Relaxed surfaces of BaPt (Cmcm)

Miller indices refer to the conventional cell with roughly a = 4.4 Å, b = 11.8 Å, c = 4.6 Å. A slab's termination, or an adsorbate's site, needn't be the most stable one. Unless it was free, the lattice is the bulk crystal's, which may come from another functional.

A (010) slab (6 Ba and 6 Pt atoms), relaxed in r2SCAN:
12
Lattice="4.3998 0 0 0 4.6321 0 0 0 30.651" pbc="T T F"
Ba 0 1.158 7.867
Pt 2.2 3.474 8.772
Pt 2.2 1.158 10.294
Ba 0 3.474 11.159
Ba 2.2 1.158 13.707
Pt 0 3.474 14.482
Pt 0 1.158 16.169
Ba 2.2 3.474 16.944
Ba 0 1.158 19.492
Pt 2.2 3.474 20.357
Pt 2.2 1.158 21.879
Ba 0 3.474 22.784
